Relaxed structures from a DFT study of these cases:
- the reaction CuCl2* + PMe3(g) → CuCl2(PMe3)* at the added Cu atom (originally bonded to 3 Cu) on Cu(111) with an adatom
- the reaction CuCl2(PMe3)* → CuCl2(PMe3)(g) at the added Cu atom (originally bonded to 3 Cu) on Cu(111) with an adatom
- the reaction Cu* + 2 HCl(g) + PMe3(g) → CuCl2(PMe3)(g) + H2(g) at the added Cu atom (originally bonded to 3 Cu) on Cu(111) with an adatom
- the etch reaction Cu(s) + 2 HCl(g) + PMe3(g) → CuCl2(PMe3)(g) + H2(g) of bulk Cu (Fm-3m)
- the added Cu atom (originally bonded to 3 Cu) carrying 2 Cl on Cu(111) with an adatom
- the added Cu atom (originally bonded to 3 Cu) carrying 2 Cl and 1 PMe3 on Cu(111) with an adatom

They can include metastable forms and reference structures, such as a clean host or a free molecule. Learned potentials proposed many of the starting structures, and made any amorphous part.

A slab (C3Cl2Cu76H9P), relaxed in r2SCAN+rVV10 with the first 25 atoms held:
91
Lattice="12.5875 0 0 6.2938 10.9011 0 0 0 25" pbc="T T F"
Cu 1.259 0.727 6
Cu 3.776 0.727 6
Cu 6.294 0.727 6
Cu 8.811 0.727 6
Cu 11.329 0.727 6
Cu 2.518 2.907 6
Cu 5.035 2.907 6
Cu 7.553 2.907 6
Cu 10.07 2.907 6
Cu 12.588 2.907 6
Cu 3.776 5.087 6
Cu 6.294 5.087 6
Cu 8.811 5.087 6
Cu 11.329 5.087 6
Cu 13.846 5.087 6
Cu 5.035 7.267 6
Cu 7.553 7.267 6
Cu 10.07 7.267 6
Cu 12.588 7.267 6
Cu 15.105 7.267 6
Cu 6.294 9.448 6
Cu 8.811 9.448 6
Cu 11.329 9.448 6
Cu 13.846 9.448 6
Cu 16.364 9.448 6
Cu 2.518 1.455 8.019
Cu 5.031 1.452 8.018
Cu 7.551 1.452 8.021
Cu 3.773 3.633 8.021
Cu 6.298 3.635 8.024
Cu 8.819 3.636 8.042
Cu 5.038 5.812 8.032
Cu 7.553 5.814 8.031
Cu 15.106 5.815 8.027
Cu 6.295 7.989 8.032
Cu 8.819 8 8.025
Cu 13.845 7.99 8.026
Cu 16.364 7.992 8.031
Cu 7.552 10.182 8.021
Cu 10.072 10.168 8.042
Cu 12.586 10.175 8.024
Cu 15.105 10.175 8.024
Cu 17.624 10.17 8.025
Cu 10.082 1.464 8.054
Cu 12.578 1.464 8.051
Cu 11.333 3.633 8.055
Cu 13.832 3.643 8.051
Cu 10.083 5.806 8.051
Cu 12.572 5.807 8.087
Cu 11.324 7.986 8.054
Cu 1.293 2.164 10.049
Cu 6.28 2.172 10.045
Cu 8.779 6.574 10.015
Cu 7.53 8.743 10.041
Cu 12.618 8.743 10.049
Cu 2.517 0.009 10.06
Cu 5.042 0.01 10.062
Cu 11.332 2.134 10.124
Cu 3.782 2.179 10.053
Cu 8.776 2.154 10.05
Cu 7.523 4.345 10.085
Cu 10.04 4.341 10.082
Cu 2.538 4.364 10.06
Cu 5.029 4.356 10.054
Cu 12.628 4.366 10.133
Cu 3.787 6.538 10.065
Cu 6.293 6.535 10.085
Cu 11.352 6.569 10.131
Cu 13.874 6.552 10.067
Cu 5.035 8.715 10.064
Cu 15.114 8.72 10.062
Cu 10.07 8.765 10.095
Cu 6.295 10.887 10.061
Cu 13.847 10.898 10.06
Cu 16.36 10.88 10.059
Cl 11.356 3.587 12.029
Cu 8.709 5.263 12.029
Cl 10.123 7.099 12.201
H 7.675 1.922 12.726
H 5.541 3.886 12.888
H 9.181 2.159 13.618
C 8.106 2.348 13.636
P 7.807 4.139 13.661
C 6 4.281 13.798
H 5.717 5.33 13.889
H 7.659 1.866 14.508
H 5.63 3.724 14.662
H 9.49 4.513 15.346
C 8.408 4.64 15.308
H 8.183 5.694 15.471
H 7.944 4.043 16.096

A slab (C3Cl2Cu76H9P), relaxed in r2SCAN+rVV10 with the first 25 atoms held:
91
Lattice="12.5875 0 0 6.2938 10.9011 0 0 0 25" pbc="T T F"
Cu 1.259 0.727 6
Cu 3.776 0.727 6
Cu 6.294 0.727 6
Cu 8.811 0.727 6
Cu 11.329 0.727 6
Cu 2.518 2.907 6
Cu 5.035 2.907 6
Cu 7.553 2.907 6
Cu 10.07 2.907 6
Cu 12.588 2.907 6
Cu 3.776 5.087 6
Cu 6.294 5.087 6
Cu 8.811 5.087 6
Cu 11.329 5.087 6
Cu 13.846 5.087 6
Cu 5.035 7.267 6
Cu 7.553 7.267 6
Cu 10.07 7.267 6
Cu 12.588 7.267 6
Cu 15.105 7.267 6
Cu 6.294 9.448 6
Cu 8.811 9.448 6
Cu 11.329 9.448 6
Cu 13.846 9.448 6
Cu 16.364 9.448 6
Cu 2.518 1.454 8.022
Cu 5.03 1.452 8.021
Cu 7.553 1.455 8.031
Cu 10.069 1.456 8.029
Cu 12.589 1.454 8.024
Cu 3.772 3.636 8.025
Cu 6.287 3.634 8.016
Cu 8.817 3.633 8.019
Cu 11.327 3.636 8.029
Cu 13.846 3.637 8.02
Cu 15.108 5.813 8.024
Cu 8.818 7.998 8.046
Cu 13.847 7.992 8.028
Cu 16.365 7.993 8.032
Cu 7.551 10.178 8.025
Cu 12.586 10.176 8.027
Cu 15.106 10.174 8.027
Cu 17.625 10.172 8.028
Cu 5.055 5.82 8.065
Cu 7.553 5.827 8.054
Cu 10.076 5.816 8.051
Cu 12.571 5.827 8.06
Cu 6.295 7.973 8.068
Cu 11.32 7.99 8.062
Cu 10.069 10.157 8.059
Cu 7.536 4.308 10.008
Cu 8.812 6.549 10.047
Cu 12.625 8.743 10.047
Cu 7.533 8.765 10.044
Cu 2.508 0.025 10.064
Cu 5.045 0.018 10.06
Cu 7.559 0.006 10.066
Cu 10.07 0.003 10.06
Cu 12.581 0.012 10.063
Cu 3.77 2.18 10.06
Cu 6.285 2.167 10.053
Cu 8.811 2.173 10.075
Cu 11.336 2.169 10.051
Cu 13.847 2.184 10.055
Cu 5.011 4.336 10.054
Cu 10.074 4.319 10.082
Cu 12.6 4.346 10.055
Cu 15.101 4.359 10.058
Cu 11.37 6.519 10.139
Cu 13.867 6.541 10.063
Cu 16.352 6.544 10.058
Cu 15.111 8.727 10.066
Cu 17.609 8.736 10.065
Cu 10.072 8.775 10.129
Cu 6.292 6.539 10.2
Cu 8.685 5.047 12.018
Cl 10.225 7.39 12.065
Cl 6.705 6.088 12.447
H 12.004 3.541 12.69
H 9.825 1.69 12.803
H 11.928 5.115 13.492
P 9.801 3.974 13.57
C 11.616 4.072 13.563
C 9.461 2.193 13.702
H 8.385 2.027 13.769
H 12.028 3.624 14.47
H 9.954 1.767 14.579
C 9.353 4.626 15.213
H 9.611 5.685 15.256
H 8.276 4.533 15.355
H 9.877 4.09 16.008

A slab (C3Cl2Cu76H9P), relaxed in r2SCAN+rVV10 with the first 25 atoms held:
91
Lattice="12.5875 0 0 6.2938 10.9011 0 0 0 25" pbc="T T F"
Cu 1.259 0.727 6
Cu 3.776 0.727 6
Cu 6.294 0.727 6
Cu 8.811 0.727 6
Cu 11.329 0.727 6
Cu 2.518 2.907 6
Cu 5.035 2.907 6
Cu 7.553 2.907 6
Cu 10.07 2.907 6
Cu 12.588 2.907 6
Cu 3.776 5.087 6
Cu 6.294 5.087 6
Cu 8.811 5.087 6
Cu 11.329 5.087 6
Cu 13.846 5.087 6
Cu 5.035 7.267 6
Cu 7.553 7.267 6
Cu 10.07 7.267 6
Cu 12.588 7.267 6
Cu 15.105 7.267 6
Cu 6.294 9.448 6
Cu 8.811 9.448 6
Cu 11.329 9.448 6
Cu 13.846 9.448 6
Cu 16.364 9.448 6
Cu 2.518 1.452 8.021
Cu 5.037 1.452 8.019
Cu 3.774 3.632 8.023
Cu 6.296 3.634 8.027
Cu 11.327 3.628 8.047
Cu 13.849 3.633 8.024
Cu 5.038 5.814 8.029
Cu 7.55 5.81 8.021
Cu 15.101 5.813 8.028
Cu 6.296 7.993 8.032
Cu 8.816 7.999 8.018
Cu 13.845 7.993 8.032
Cu 16.363 7.994 8.027
Cu 7.554 10.18 8.021
Cu 10.074 10.176 8.026
Cu 12.585 10.173 8.024
Cu 15.103 10.175 8.028
Cu 17.625 10.175 8.027
Cu 7.571 1.461 8.059
Cu 10.07 1.463 8.061
Cu 12.572 1.463 8.058
Cu 8.81 3.628 8.052
Cu 10.081 5.805 8.056
Cu 12.568 5.824 8.067
Cu 11.323 7.975 8.064
Cu 5.019 4.36 10.05
Cu 12.635 4.357 10.044
Cu 8.775 6.58 10.011
Cu 16.365 10.858 10.047
Cu 2.521 0.006 10.06
Cu 5.036 0.004 10.058
Cu 1.286 2.176 10.062
Cu 3.78 2.178 10.055
Cu 6.275 2.176 10.053
Cu 8.772 2.155 10.138
Cu 11.376 2.152 10.127
Cu 2.53 4.36 10.063
Cu 7.509 4.374 10.078
Cu 10.073 4.356 10.058
Cu 3.779 6.539 10.059
Cu 6.288 6.544 10.078
Cu 13.866 6.546 10.066
Cu 5.037 8.712 10.065
Cu 7.545 8.736 10.052
Cu 12.598 8.731 10.057
Cu 15.108 8.713 10.066
Cu 10.062 8.755 10.055
Cu 6.305 10.884 10.06
Cu 13.837 10.884 10.064
Cu 11.332 6.544 10.195
Cu 8.788 5.222 12.024
Cl 10.114 2.744 12.059
Cl 10.649 6.47 12.429
H 5.944 2.957 12.683
H 5.286 5.743 12.802
H 7.376 2.308 13.491
C 6.587 3.058 13.561
P 7.325 4.72 13.577
C 5.889 5.827 13.709
H 6.227 6.861 13.794
H 5.995 2.891 14.463
H 5.276 5.569 14.576
C 8.102 4.816 15.224
H 8.931 4.109 15.267
H 8.501 5.818 15.376
H 7.384 4.583 16.014

A molecule (C3Cl2CuH9P, net moment 1 μB), relaxed in r2SCAN+rVV10:
16
C3Cl2CuH9P
Cu -0.713 -0.486 -2.179
Cl -0.461 -2.587 -2.104
Cl -1.192 1.351 -3.088
P -0.054 0.006 -0.123
C 1.672 -0.477 0.137
C -1 -0.899 1.128
C -0.161 1.753 0.334
H 1.774 -1.537 -0.089
H 1.974 -0.284 1.168
H 2.315 0.087 -0.539
H -0.93 -1.964 0.911
H -0.611 -0.693 2.127
H -2.047 -0.603 1.081
H 0.438 2.34 -0.362
H -1.195 2.084 0.243
H 0.191 1.91 1.355
